Relaxed structures: Fm-3m CaSe(100) on Ibam SiSe2(010)

2 cells of CaSe(100) on 1 of SiSe2(010), with [010] along [001]; the film is strained by +1.5% and −1.2% in the plane and +0.2% along its normal. The learned potential PET-MAD placed the film on the substrate, for up to three pairs of terminations. DFT then relaxed up to 6 Å on each side of the interface, with the rest of the substrate held and the rest of the film rigid, and the same atoms of each slab alone.

The strained slab of Fm-3m CaSe(100) alone (14 Ca and 14 Se atoms), relaxed in r2SCAN+rVV10:
28
Lattice="5.8508 0 0 0 6.0077 0 0 0 32" pbc="T T F"
Se 2.894 1.49 7.092
Se 5.819 4.493 7.093
Ca 5.819 1.49 7.208
Ca 2.895 4.492 7.207
Ca 2.897 1.486 10.057
Se 5.819 1.489 10.097
Se 2.895 4.493 10.097
Ca 5.818 4.492 10.055
Se 2.894 1.488 13.034
Ca 5.819 1.488 13.034
Ca 2.894 4.492 13.034
Se 5.819 4.492 13.034
Ca 2.894 1.488 16
Se 5.819 1.488 16
Se 2.894 4.492 16
Ca 5.819 4.492 16
Se 2.894 1.488 18.966
Ca 5.819 1.488 18.966
Ca 2.894 4.492 18.966
Se 5.819 4.492 18.966
Ca 2.896 1.49 21.943
Se 5.82 1.489 21.902
Se 2.894 4.493 21.902
Ca 5.821 4.494 21.943
Ca 5.821 1.49 24.794
Ca 2.896 4.494 24.794
Se 2.896 1.491 24.908
Se 5.821 4.495 24.908
